Relaxed point defects in Ag2InAlO4 (P-3m1)

Each is one defect in a periodic cell, named by the atoms that it adds and removes. Nearby atoms may have rearranged, and its site needn't be the most stable one. Unless it was free, the lattice is the bulk crystal's, which may come from another functional.

One interstitial O atom (Ag24Al12In12O49, charge -1, atomic moments summing to 0.9 μB), loosely relaxed in r2SCAN:
97
Lattice="9.2129 5.3191 0 0 10.6381 0 0 0 12.5567" pbc="T T T"
In 4.608 2.668 0.043
In 0 5.326 0.031
In 3.07 5.33 0.022
In 4.607 7.988 0.043
In 6.148 10.645 0.021
O 0 1.791 1.12
O 7.662 4.434 1.142
O 1.549 9.755 1.14
O 3.06 1.776 1.186
O 1.54 4.432 1.192
O 4.607 4.451 1.203
O 0 7.114 1.175
O 3.056 7.103 1.201
O 6.153 7.095 1.186
O 4.606 9.772 1.202
O 7.674 9.75 1.192
O 6.157 12.419 1.201
Ag 0.012 1.966 3.243
Ag 3.068 1.782 3.279
Ag 7.375 4.32 3.262
Ag 1.529 4.449 3.295
Ag 4.532 4.422 3.302
Ag 3.091 7.061 3.296
Ag 6.146 7.096 3.279
Ag 1.831 9.661 3.26
Ag 4.674 9.75 3.301
Ag 7.688 9.765 3.294
Ag 6.121 12.369 3.295
Ag 9.211 12.418 3.266
O 9.196 15.752 4.015
O 0.007 1.964 5.408
O 7.406 4.315 5.399
O 4.551 4.424 5.406
O 1.542 4.464 5.401
O 0.001 7.061 5.358
O 3.099 7.063 5.397
O 6.11 7.108 5.37
O 1.803 9.646 5.4
O 4.665 9.743 5.404
O 7.676 9.78 5.4
O 3.106 12.429 5.371
O 6.116 12.379 5.394
Al 0.002 10.618 5.92
Al 1.526 2.677 6.295
Al 4.585 2.651 6.302
Al 0.003 5.339 6.291
Al 3.062 5.316 6.295
Al 6.098 5.307 6.302
Al 1.576 7.973 6.276
Al 4.632 7.97 6.302
Al 7.694 7.995 6.293
Al 3.117 10.626 6.304
Al 6.154 10.633 6.293
Al 7.641 13.287 6.276
O 7.659 6.201 7.107
O 0.001 8.886 7.054
O 1.561 11.524 7.114
O 3.042 3.54 7.214
O 0.003 3.623 7.241
O 1.54 6.235 7.202
O 4.614 6.189 7.212
O 6.175 8.857 7.211
O 4.603 11.508 7.211
O 7.675 11.552 7.201
O 3.155 8.82 7.251
O 6.063 14.136 7.252
Ag 7.7 6.192 9.213
Ag 0.002 8.912 9.186
Ag 1.519 11.513 9.217
Ag 3.057 3.543 9.306
Ag 6.102 3.525 9.315
Ag 0.001 3.591 9.305
Ag 1.535 6.229 9.298
Ag 4.617 6.2 9.308
Ag 3.115 8.844 9.315
Ag 6.158 8.86 9.304
Ag 4.6 11.52 9.306
Ag 7.68 11.548 9.297
O 1.541 0.893 11.326
O 7.673 6.212 11.325
O 0.001 8.872 11.315
O 6.122 3.544 11.384
O 0.001 3.575 11.373
O 3.086 3.557 11.392
O 1.535 6.204 11.386
O 4.598 6.223 11.395
O 3.093 8.863 11.384
O 6.129 8.876 11.39
O 4.618 11.54 11.395
O 7.68 11.523 11.385
In -0.001 0.006 12.536
In 1.538 2.662 12.533
In 6.143 5.331 12.54
In 1.531 7.99 12.532
In 7.677 7.983 12.533
In 3.069 10.651 12.539
In 7.683 13.309 12.532

One interstitial Ag atom (Ag25Al12In12O48, charge +1), loosely relaxed in r2SCAN:
97
Lattice="9.2129 5.3191 0 0 10.6381 0 0 0 12.5567" pbc="T T T"
In 3.074 5.309 0.006
In 6.147 5.325 0.008
In 4.596 7.982 0.005
In 6.135 10.644 0.008
In 9.208 10.628 0.009
In 7.685 13.302 0.007
O 3.079 1.778 1.164
O 1.535 4.407 1.184
O 4.619 4.432 1.2
O 7.699 4.447 1.184
O 0.007 7.082 1.199
O 3.06 7.08 1.197
O 6.133 7.106 1.196
O 9.2 7.098 1.159
O 1.533 9.74 1.164
O 4.582 9.764 1.185
O 7.661 9.75 1.199
O 6.146 12.425 1.2
Ag 1.501 0.886 2.772
Ag 1.535 4.324 3.264
Ag 7.774 4.489 3.264
Ag 4.764 4.553 3.278
Ag 3.097 6.872 3.277
Ag 5.932 7.16 3.276
Ag 8.593 7.461 3.315
Ag 1.553 9.06 3.31
Ag 4.514 9.803 3.265
Ag 7.504 9.899 3.278
Ag 9.176 12.212 3.278
Ag 6.331 12.5 3.279
Ag 3.655 12.738 3.306
O 1.536 4.413 5.355
O 4.631 4.447 5.366
O 3.072 7.062 5.366
O 6.118 7.103 5.367
O 9.193 7.105 5.365
O 1.538 9.722 5.364
O 4.593 9.759 5.355
O 7.655 9.767 5.369
O 3.1 12.425 5.363
O 6.168 12.425 5.368
O 9.211 12.383 5.366
O 7.695 15.08 5.355
Al 1.537 2.658 6.245
Al 0.002 10.637 6.244
Al 3.074 10.636 6.247
Al 3.076 5.315 6.286
Al 6.144 5.324 6.285
Al 1.536 7.966 6.294
Al 4.603 7.975 6.285
Al 7.67 7.982 6.296
Al 6.143 10.643 6.287
Al 9.209 10.634 6.286
Al 4.618 13.302 6.295
Al 7.684 13.296 6.286
O 1.54 11.523 7.136
O 3.082 3.555 7.168
O 6.153 3.553 7.179
O 1.535 6.193 7.179
O 4.607 6.204 7.191
O 7.666 6.208 7.169
O 3.077 8.85 7.168
O 6.133 8.869 7.178
O 9.205 8.874 7.169
O 4.622 11.527 7.17
O 7.678 11.525 7.193
O 9.211 14.171 7.169
Ag 1.538 11.524 9.242
Ag 3.081 3.553 9.265
Ag 6.155 3.553 9.285
Ag 1.535 6.191 9.285
Ag 4.607 6.204 9.297
Ag 7.666 6.208 9.265
Ag 3.074 8.852 9.265
Ag 6.13 8.872 9.283
Ag 9.205 8.873 9.266
Ag 4.619 11.527 9.268
Ag 7.678 11.525 9.299
Ag 9.211 14.172 9.265
O 1.536 0.887 11.342
O 3.084 3.553 11.356
O 6.159 3.557 11.378
O 1.534 6.185 11.379
O 4.606 6.205 11.389
O 7.663 6.214 11.356
O -0.001 8.848 11.355
O 3.07 8.849 11.355
O 6.122 8.877 11.376
O 9.198 8.873 11.355
O 4.618 11.533 11.359
O 7.677 11.525 11.392
In 1.534 2.67 12.499
In 4.62 2.671 12.53
In 1.535 7.965 12.529
In 7.66 7.989 12.528
In 3.076 10.63 12.502
In 9.204 15.95 12.496

One interstitial Al atom (Ag24Al13In12O48, charge +3), loosely relaxed in r2SCAN:
97
Lattice="9.2129 5.3191 0 0 10.6381 0 0 0 12.5567" pbc="T T T"
In 1.546 2.654 0.023
In 0.005 5.31 0.038
In 6.143 5.322 0.028
In 1.536 7.972 0.022
In 4.604 7.98 0.038
In 7.675 7.975 0.029
In 3.076 10.642 0.022
In 4.615 13.299 0.038
In 7.686 13.292 0.024
In 3.074 5.316 0.068
In 6.144 10.637 0.067
O 0.004 1.688 1.232
O 1.524 4.403 1.227
O 4.638 4.43 1.229
O 0.004 7.127 1.206
O 3.058 7.115 1.226
O 6.175 7.072 1.21
O 7.695 9.725 1.228
O 1.467 9.791 1.227
O 4.578 9.751 1.226
O 3.043 12.39 1.207
O 6.161 12.436 1.226
O 7.753 15.111 1.231
Al 0.004 10.636 1.507
Ag 3.078 1.779 3.304
Ag 4.576 4.43 3.315
Ag 1.546 4.46 3.314
Ag -0.001 7.084 3.303
Ag 3.089 7.068 3.313
Ag 6.133 7.098 3.306
Ag 4.637 9.75 3.313
Ag 7.666 9.78 3.315
Ag 6.124 12.39 3.313
Ag 7.522 4.346 3.367
Ag 9.211 7.27 3.368
Ag 1.693 9.661 3.364
O 3.085 1.785 5.397
O 1.536 4.432 5.408
O 4.604 4.44 5.408
O 7.669 4.434 5.42
O 3.063 7.094 5.406
O 6.122 7.105 5.398
O 9.209 7.101 5.421
O 1.537 9.752 5.416
O 4.603 9.761 5.407
O 7.671 9.752 5.407
O 6.144 12.414 5.407
O 9.211 12.396 5.396
Al 1.544 2.681 6.299
Al 4.608 2.666 6.313
Al 3.068 5.323 6.311
Al 6.117 5.324 6.3
Al 9.21 5.323 6.298
Al 1.543 7.964 6.295
Al 4.599 7.985 6.313
Al 7.662 8 6.3
Al 3.089 10.642 6.296
Al 6.139 10.642 6.311
Al 9.21 10.636 6.313
Al 7.664 13.282 6.298
O 1.55 0.898 7.173
O 3.077 3.551 7.227
O 6.141 3.551 7.222
O 1.53 6.199 7.226
O 4.596 6.215 7.226
O 7.657 6.219 7.175
O 3.066 8.87 7.219
O 6.13 8.872 7.226
O 9.21 8.866 7.222
O 4.611 11.535 7.227
O 7.678 11.52 7.227
O 9.211 14.169 7.172
Ag 7.27 6.442 9.181
Ag 0.006 8.402 9.175
Ag 1.939 11.753 9.177
Ag 0.001 3.514 9.314
Ag 3.16 3.631 9.321
Ag 6.171 3.563 9.313
Ag 1.563 6.085 9.319
Ag 4.484 6.242 9.322
Ag 3.044 8.882 9.31
Ag 6.05 8.953 9.322
Ag 7.65 11.406 9.322
Ag 4.725 11.562 9.319
In 9.21 5.32 10.569
O 7.579 6.263 11.324
O 0.006 8.748 11.316
O 1.637 11.578 11.317
O 0.004 3.493 11.415
O 3.091 3.553 11.409
O 1.54 6.185 11.406
O 4.596 6.211 11.411
O 3.033 8.888 11.411
O 6.132 8.871 11.412
O 4.625 11.532 11.407
O 7.681 11.504 11.411
O 6.189 14.207 11.415

One interstitial Al atom (Ag24Al13In12O48, charge +1), loosely relaxed in r2SCAN:
97
Lattice="9.2129 5.3191 0 0 10.6381 0 0 0 12.5567" pbc="T T T"
In 4.619 2.669 0.037
In 6.127 5.333 0
In 1.529 7.962 0.001
In 4.596 7.985 0.035
In 7.656 7.986 -0.001
In 9.212 10.624 0.037
In 3.084 10.651 0.002
In 3.073 5.317 0.072
In 6.145 10.637 0.072
O 0 1.555 0.971
O 7.865 4.542 0.976
O 1.35 9.859 0.992
O 3.051 1.761 1.204
O 1.521 4.398 1.237
O 4.642 4.438 1.239
O 0 7.116 1.205
O 3.049 7.12 1.236
O 6.163 7.081 1.204
O 7.691 9.719 1.238
O 4.572 9.757 1.237
O 6.165 12.441 1.237
Al 9.209 5.322 1.822
Ag 3.039 1.755 3.303
Ag 7.444 4.306 3.334
Ag 4.563 4.42 3.317
Ag 1.544 4.474 3.317
Ag 0 7.129 3.304
Ag 3.103 7.061 3.316
Ag 6.172 7.076 3.304
Ag 9.209 7.359 3.334
Ag 1.765 9.622 3.33
Ag 4.651 9.74 3.317
Ag 7.669 9.796 3.317
Ag 6.111 12.384 3.317
O 0 1.806 5.449
O 3.085 1.782 5.395
O 1.537 4.442 5.4
O 4.598 4.431 5.4
O 7.649 4.417 5.448
O 0 7.077 5.395
O 3.077 7.087 5.401
O 6.128 7.101 5.397
O 1.566 9.734 5.443
O 4.615 9.75 5.401
O 7.676 9.761 5.4
O 6.136 12.406 5.399
Al 0 0.001 6.262
Al 1.531 2.673 6.301
Al 4.596 2.654 6.315
Al 0 5.332 6.315
Al 3.071 5.321 6.318
Al 6.133 5.311 6.302
Al 1.549 7.976 6.301
Al 4.617 7.974 6.314
Al 7.681 7.992 6.303
Al 3.081 10.629 6.301
Al 6.142 10.64 6.318
Al 7.665 13.296 6.301
O 1.543 0.891 7.15
O 3.064 3.549 7.212
O 6.111 3.53 7.219
O 0 3.582 7.219
O 1.54 6.212 7.213
O 4.608 6.198 7.213
O 7.67 6.211 7.152
O 0.001 8.859 7.15
O 3.1 8.85 7.22
O 6.15 8.869 7.213
O 4.604 11.519 7.213
O 7.672 11.531 7.212
Ag 7.54 6.285 9.17
Ag 0.001 8.708 9.17
Ag 1.674 11.603 9.169
Ag 6.131 3.539 9.311
Ag 0.002 3.56 9.311
Ag 3.096 3.581 9.317
Ag 1.55 6.17 9.318
Ag 4.565 6.213 9.318
Ag 3.083 8.859 9.312
Ag 6.116 8.898 9.317
Ag 4.647 11.531 9.318
Ag 7.661 11.487 9.317
O 7.49 6.313 11.218
O 0.003 8.653 11.22
O 1.723 11.629 11.22
O 0.001 3.518 11.41
O 3.102 3.57 11.416
O 6.167 3.56 11.41
O 1.543 6.168 11.419
O 4.57 6.218 11.417
O 3.047 8.879 11.412
O 6.113 8.891 11.417
O 4.643 11.537 11.419
O 7.672 11.487 11.417
In 9.212 5.32 11.595
In 1.557 2.665 12.555
In 7.685 13.279 12.555

One interstitial Al atom (Ag24Al13In12O48, charge +2, atomic moments summing to 0.8 μB), loosely relaxed in r2SCAN:
97
Lattice="9.2129 5.3191 0 0 10.6381 0 0 0 12.5567" pbc="T T T"
In 1.537 2.645 0.017
In 4.612 2.662 0.043
In 6.148 5.327 0.021
In 1.523 7.979 0.017
In 4.6 7.979 0.042
In 7.672 7.965 0.021
In 3.06 10.645 0.015
In 9.211 10.63 0.043
In 7.688 13.299 0.019
In 3.071 5.318 0.07
In 6.141 10.637 0.071
O 3.048 1.759 1.214
O 1.523 4.397 1.225
O 4.639 4.437 1.228
O 7.737 4.468 1.249
O 9.211 7.019 1.248
O 3.045 7.118 1.225
O 6.16 7.079 1.217
O 7.687 9.717 1.227
O 1.471 9.786 1.245
O 4.569 9.757 1.224
O 6.163 12.437 1.227
O 9.212 12.434 1.215
Al 9.211 5.318 1.425
Ag 3.092 1.786 3.303
Ag 1.548 4.449 3.312
Ag 4.586 4.436 3.313
Ag 0 7.07 3.304
Ag 3.078 7.074 3.312
Ag 6.12 7.106 3.305
Ag 4.627 9.756 3.311
Ag 7.665 9.769 3.313
Ag 6.135 12.394 3.313
Ag 7.546 4.361 3.373
Ag 9.211 7.242 3.372
Ag 1.667 9.677 3.368
O 0.001 1.785 5.421
O 3.105 1.794 5.394
O 1.545 4.427 5.407
O 4.611 4.445 5.407
O 7.671 4.432 5.421
O 0.002 7.058 5.394
O 3.061 7.092 5.406
O 6.112 7.113 5.395
O 7.672 9.747 5.407
O 1.546 9.75 5.417
O 4.605 9.766 5.406
O 6.155 12.412 5.407
Al 0.002 0.003 6.315
Al 1.55 2.672 6.3
Al 4.62 2.669 6.313
Al 0.002 5.309 6.313
Al 3.073 5.322 6.31
Al 6.129 5.329 6.3
Al 1.539 7.966 6.298
Al 4.597 7.988 6.312
Al 7.666 7.991 6.301
Al 3.087 10.647 6.297
Al 6.144 10.641 6.31
Al 7.677 13.285 6.3
O 1.562 0.903 7.155
O 0.002 3.547 7.219
O 6.146 3.55 7.219
O 3.087 3.554 7.227
O 1.535 6.193 7.227
O 4.596 6.218 7.225
O 7.654 6.223 7.158
O 0.003 8.841 7.155
O 3.07 8.869 7.217
O 6.129 8.874 7.225
O 4.621 11.537 7.227
O 7.682 11.513 7.226
Ag 7.215 6.474 9.19
Ag 0.004 8.334 9.185
Ag 1.996 11.786 9.186
Ag 0.002 3.493 9.313
Ag 3.182 3.642 9.324
Ag 1.563 6.06 9.323
Ag 4.465 6.253 9.323
Ag 3.027 8.892 9.311
Ag 6.031 8.965 9.324
Ag 7.649 11.381 9.324
Ag 4.746 11.575 9.323
Ag 6.189 14.21 9.313
In 9.21 5.318 10.453
O 3.088 3.556 11.411
O 6.173 3.563 11.415
O 1.536 6.182 11.41
O 4.587 6.213 11.411
O 7.609 6.243 11.369
O -0.001 8.785 11.366
O 9.211 8.827 11.415
O 3.039 8.88 11.413
O 6.124 8.876 11.412
O 4.625 11.533 11.41
O 7.676 11.502 11.411
O 1.602 11.562 11.362

One interstitial In atom (Ag24Al12In13O48, charge +3), loosely relaxed in r2SCAN:
97
Lattice="9.2129 5.3191 0 0 10.6381 0 0 0 12.5567" pbc="T T T"
In 3.076 5.317 0.032
In 6.137 5.326 0.033
In 4.596 7.973 0.033
In 6.14 10.648 0.033
In 9.202 10.635 0.033
In 7.676 13.293 0.032
O 0.055 1.738 1.152
O 3 1.734 1.171
O 1.533 4.36 1.175
O 4.607 4.412 1.233
O 7.739 4.47 1.174
O 0.014 7.099 1.228
O 3.046 7.098 1.236
O 6.152 7.106 1.227
O 7.668 9.732 1.229
O 1.53 9.826 1.162
O 4.543 9.787 1.179
O 6.122 12.427 1.238
In 1.493 0.891 2.479
Ag 1.529 4.344 3.256
Ag 4.739 4.533 3.299
Ag 7.758 4.485 3.255
Ag 3.097 6.892 3.3
Ag 5.956 7.151 3.297
Ag 8.636 7.447 3.349
Ag 1.586 9.115 3.345
Ag 4.535 9.791 3.26
Ag 7.521 9.891 3.298
Ag 9.184 12.249 3.296
Ag 6.311 12.489 3.302
Ag 3.612 12.689 3.342
O 1.537 4.418 5.342
O 9.198 7.103 5.349
O 4.598 9.757 5.346
O 7.693 15.078 5.34
O 4.63 4.442 5.369
O 0.003 7.069 5.368
O 3.073 7.064 5.369
O 6.122 7.104 5.371
O 1.545 9.725 5.352
O 7.657 9.765 5.372
O 3.101 12.42 5.352
O 6.166 12.425 5.368
Al 1.537 2.676 6.259
Al 3.077 5.314 6.294
Al 6.145 5.325 6.291
Al 9.201 5.311 6.258
Al 1.537 7.95 6.312
Al 4.607 7.973 6.295
Al 7.656 7.992 6.311
Al 3.091 10.627 6.26
Al 6.146 10.641 6.296
Al 9.21 10.635 6.292
Al 4.632 13.311 6.311
Al 7.686 13.296 6.292
O 1.54 11.524 7.102
O 3.08 3.544 7.159
O 1.537 6.185 7.187
O 4.608 6.202 7.196
O 7.678 6.211 7.158
O 0.007 8.86 7.158
O 3.071 8.854 7.162
O 6.128 8.873 7.19
O 9.208 8.864 7.159
O 4.615 11.531 7.162
O 7.679 11.527 7.196
O 6.162 14.194 7.187
Ag 1.538 11.525 9.193
Ag 3.101 3.556 9.256
Ag 1.537 6.175 9.303
Ag 4.606 6.205 9.312
Ag 7.651 6.223 9.252
Ag 0.004 8.832 9.254
Ag 3.068 8.836 9.258
Ag 6.119 8.878 9.303
Ag 9.187 8.877 9.254
Ag 4.632 11.542 9.259
Ag 7.678 11.524 9.312
Ag 6.169 14.199 9.302
O 7.629 6.244 11.349
O 1.538 11.523 11.295
O 3.124 3.561 11.355
O 6.17 3.565 11.406
O 1.533 6.166 11.407
O 4.603 6.205 11.42
O 0.01 8.807 11.352
O 3.056 8.81 11.357
O 6.102 8.887 11.404
O 9.156 8.883 11.351
O 7.674 11.526 11.42
O 4.645 11.564 11.358
In 1.531 2.699 12.369
In 9.174 5.3 12.362
In 3.105 10.617 12.377
In 4.628 2.673 12.548
In 1.534 7.949 12.544
In 7.648 7.993 12.538

One interstitial In atom (Ag24Al12In13O48, charge +1), loosely relaxed in r2SCAN:
97
Lattice="9.2129 5.3191 0 0 10.6381 0 0 0 12.5567" pbc="T T T"
In 3.076 5.312 0.028
In 6.143 5.324 0.03
In 4.601 7.976 0.03
In 6.139 10.642 0.029
In 9.207 10.633 0.03
In 7.683 13.295 0.029
O 0.052 1.742 1.086
O 3.016 1.742 1.085
O 1.534 9.812 1.083
O 1.534 4.369 1.162
O 4.616 4.421 1.223
O 7.732 4.464 1.162
O 0.014 7.088 1.222
O 3.057 7.084 1.222
O 6.145 7.106 1.221
O 7.664 9.741 1.221
O 4.549 9.783 1.16
O 6.14 12.424 1.223
In 1.531 11.521 2.524
Ag 3.672 2.123 3.34
Ag 1.533 4.321 3.261
Ag 7.776 4.492 3.261
Ag 4.771 4.562 3.296
Ag 3.101 6.878 3.296
Ag 5.948 7.167 3.296
Ag 8.608 7.452 3.345
Ag 1.538 9.047 3.34
Ag 4.507 9.807 3.259
Ag 7.506 9.888 3.296
Ag 9.178 12.207 3.295
Ag 6.335 12.493 3.296
O 3.101 1.791 5.415
O 1.534 4.427 5.362
O 4.626 4.448 5.374
O 7.681 4.436 5.362
O 3.073 7.065 5.375
O 6.118 7.102 5.377
O 9.181 7.11 5.415
O 1.535 9.715 5.413
O 4.601 9.754 5.36
O 7.656 9.767 5.377
O 6.164 12.423 5.375
O 9.208 12.386 5.374
Al 1.534 2.662 6.257
Al 4.608 2.661 6.312
Al 3.069 5.321 6.295
Al 6.14 5.319 6.295
Al 9.211 5.318 6.257
Al 1.534 7.976 6.312
Al 4.607 7.978 6.295
Al 7.674 7.98 6.314
Al 3.071 10.637 6.256
Al 6.142 10.637 6.295
Al 9.211 10.64 6.296
Al 7.674 13.298 6.295
O 1.534 0.887 7.139
O 6.139 3.546 7.192
O 3.073 3.572 7.178
O 1.534 6.208 7.192
O 4.605 6.205 7.2
O 7.654 6.195 7.179
O 3.091 8.85 7.177
O 6.142 8.865 7.194
O 9.209 8.891 7.179
O 4.629 11.514 7.177
O 7.676 11.526 7.2
O 9.191 14.169 7.178
Ag 1.535 0.885 9.191
Ag 3.095 3.576 9.258
Ag 6.15 3.551 9.304
Ag 1.534 6.194 9.304
Ag 4.605 6.205 9.313
Ag 7.64 6.211 9.258
Ag 3.083 8.828 9.257
Ag 6.132 8.87 9.304
Ag 9.189 8.894 9.259
Ag 4.644 11.531 9.257
Ag 7.676 11.524 9.313
Ag 9.198 14.147 9.258
O 1.535 0.886 11.249
O 3.124 3.575 11.34
O 7.624 6.234 11.339
O 0 8.802 11.34
O 3.072 8.802 11.34
O 9.162 8.895 11.34
O 4.66 11.554 11.339
O 1.535 6.18 11.402
O 4.607 6.204 11.417
O 6.122 8.875 11.401
O 7.677 11.524 11.417
O 6.162 14.195 11.403
In 1.536 2.688 12.365
In 9.188 5.304 12.364
In 3.096 10.623 12.363
In 1.536 7.962 12.548
In 7.664 7.985 12.547
In 4.619 13.304 12.55

One interstitial In atom (Ag24Al12In13O48, charge +2, atomic moments summing to 0.9 μB), loosely relaxed in r2SCAN:
97
Lattice="9.2129 5.3191 0 0 10.6381 0 0 0 12.5567" pbc="T T T"
In 3.076 5.312 0.031
In 6.138 5.326 0.032
In 4.596 7.978 0.031
In 6.136 10.644 0.032
In 9.204 10.631 0.032
In 7.681 13.295 0.03
O 0.054 1.74 1.118
O 3.004 1.737 1.128
O 1.531 9.823 1.124
O 1.533 4.364 1.169
O 4.611 4.416 1.228
O 7.734 4.468 1.167
O 0.014 7.093 1.225
O 3.05 7.091 1.227
O 6.147 7.108 1.224
O 7.665 9.736 1.225
O 4.545 9.785 1.171
O 6.13 12.427 1.228
In 1.507 0.889 2.496
Ag 1.532 4.334 3.259
Ag 4.754 4.546 3.297
Ag 7.765 4.486 3.258
Ag 3.1 6.881 3.298
Ag 5.949 7.156 3.297
Ag 8.62 7.447 3.349
Ag 1.564 9.084 3.343
Ag 4.526 9.797 3.261
Ag 7.517 9.892 3.298
Ag 9.181 12.227 3.296
Ag 6.326 12.493 3.298
Ag 3.644 12.723 3.339
O 1.536 4.421 5.352
O 4.63 4.445 5.372
O 7.689 4.439 5.351
O 0 7.067 5.372
O 3.073 7.063 5.373
O 6.12 7.103 5.375
O 9.19 7.107 5.381
O 1.541 9.719 5.381
O 4.6 9.755 5.354
O 7.656 9.766 5.376
O 3.104 12.426 5.38
O 6.167 12.425 5.372
Al 1.536 2.669 6.256
Al 3.074 5.317 6.295
Al 6.143 5.322 6.294
Al 9.207 5.315 6.255
Al 1.537 7.962 6.312
Al 4.607 7.975 6.296
Al 7.666 7.986 6.314
Al 3.083 10.632 6.256
Al 6.145 10.64 6.296
Al 9.211 10.638 6.295
Al 4.622 13.305 6.311
Al 7.681 13.297 6.294
O 1.539 11.524 7.119
O 3.077 3.556 7.168
O 6.153 3.552 7.19
O 1.536 6.194 7.191
O 4.607 6.203 7.2
O 7.667 6.204 7.169
O 3.08 8.852 7.17
O 6.135 8.869 7.192
O 9.209 8.876 7.169
O 4.622 11.523 7.169
O 7.679 11.526 7.2
O 9.208 14.174 7.168
Ag 1.539 11.524 9.19
Ag 3.099 3.564 9.256
Ag 6.161 3.557 9.304
Ag 1.535 6.183 9.305
Ag 4.606 6.205 9.314
Ag 7.647 6.218 9.255
Ag 3.075 8.83 9.257
Ag 6.124 8.875 9.304
Ag 9.187 8.884 9.256
Ag 4.638 11.538 9.258
Ag 7.677 11.524 9.314
Ag 9.21 14.15 9.255
O 3.123 3.567 11.346
O 7.626 6.24 11.345
O 0.005 8.806 11.345
O 3.061 8.807 11.347
O 9.157 8.889 11.345
O 1.537 11.524 11.272
O 4.65 11.56 11.349
O 6.166 3.561 11.405
O 1.534 6.173 11.406
O 4.603 6.206 11.419
O 6.111 8.882 11.403
O 7.675 11.524 11.42
In 1.531 2.697 12.366
In 9.179 5.301 12.362
In 3.101 10.618 12.371
In 4.621 2.67 12.548
In 1.533 7.96 12.546
In 7.656 7.99 12.542

O in place of one Ag atom (Ag23Al12In12O49, charge -1), loosely relaxed in r2SCAN:
96
Lattice="9.2129 5.3191 0 0 10.6381 0 0 0 12.5567" pbc="T T T"
In 0.002 0.026 0.02
In 1.515 2.647 0.019
In 4.604 2.657 0.006
In 3.069 5.314 0.007
In 6.149 5.322 0.001
In 1.537 7.985 0.006
In 4.618 7.975 0.011
In 7.701 7.966 0.019
In 6.153 10.635 0.009
In 7.682 13.306 0.009
O 0.002 1.774 1.133
O 1.537 4.443 1.178
O 4.61 4.433 1.183
O 0.004 7.089 1.18
O 3.072 7.091 1.183
O 6.137 7.087 1.182
O 1.55 9.748 1.175
O 4.606 9.755 1.179
O 7.682 9.763 1.178
O 3.082 12.404 1.173
O 6.145 12.413 1.183
O 7.673 15.066 1.183
Ag 2.992 1.774 3.265
Ag 1.491 4.354 3.27
Ag 4.614 4.439 3.275
Ag 7.733 4.523 3.277
Ag 3.075 7.085 3.276
Ag 6.269 7.09 3.28
Ag 4.61 9.748 3.271
Ag 7.737 9.656 3.275
Ag 1.495 9.826 3.268
Ag 6.148 12.417 3.275
Ag 9.21 12.406 3.272
O 9.115 7.104 3.857
O 3.065 1.781 5.383
O 1.535 4.43 5.387
O 4.605 4.436 5.385
O 3.067 7.091 5.386
O 6.132 7.098 5.402
O 9.186 7.094 5.382
O 1.524 9.748 5.386
O 4.6 9.753 5.382
O 7.665 9.752 5.397
O 6.137 12.412 5.386
O 9.207 12.408 5.383
O 7.675 15.067 5.395
Al 1.563 2.683 6.279
Al 4.606 2.661 6.28
Al 3.069 5.324 6.282
Al 6.139 5.323 6.279
Al 1.531 7.975 6.279
Al 4.597 7.979 6.281
Al 7.635 7.997 6.285
Al 3.06 10.641 6.267
Al 6.134 10.642 6.28
Al 9.205 10.633 6.273
Al 7.669 13.294 6.282
Al 9.202 15.917 6.282
O 1.504 0.903 7.162
O 6.135 3.547 7.193
O 3.073 3.55 7.195
O 1.528 6.203 7.188
O 4.597 6.204 7.196
O 7.687 6.213 7.182
O 9.21 8.843 7.173
O 3.062 8.869 7.187
O 6.126 8.873 7.202
O 4.595 11.527 7.186
O 7.672 11.527 7.193
O 9.209 14.174 7.198
Ag 1.53 0.888 9.263
Ag 3.066 3.544 9.302
Ag 6.136 3.545 9.295
Ag 1.532 6.208 9.29
Ag 4.6 6.204 9.297
Ag 7.67 6.202 9.275
Ag -0.001 8.867 9.304
Ag 3.071 8.863 9.288
Ag 6.14 8.866 9.306
Ag 9.211 8.869 9.269
Ag 4.605 11.523 9.287
Ag 7.674 11.53 9.293
O 0.003 3.567 11.338
O 7.661 6.194 11.342
O 1.557 11.514 11.335
O 3.062 3.538 11.384
O 1.54 6.216 11.372
O 4.601 6.2 11.377
O 0.004 8.88 11.384
O 3.085 8.855 11.37
O 6.156 8.859 11.386
O 4.623 11.521 11.369
O 7.679 11.538 11.372
O 6.137 14.18 11.376
In 0.001 5.316 12.549
In 3.073 10.639 12.543
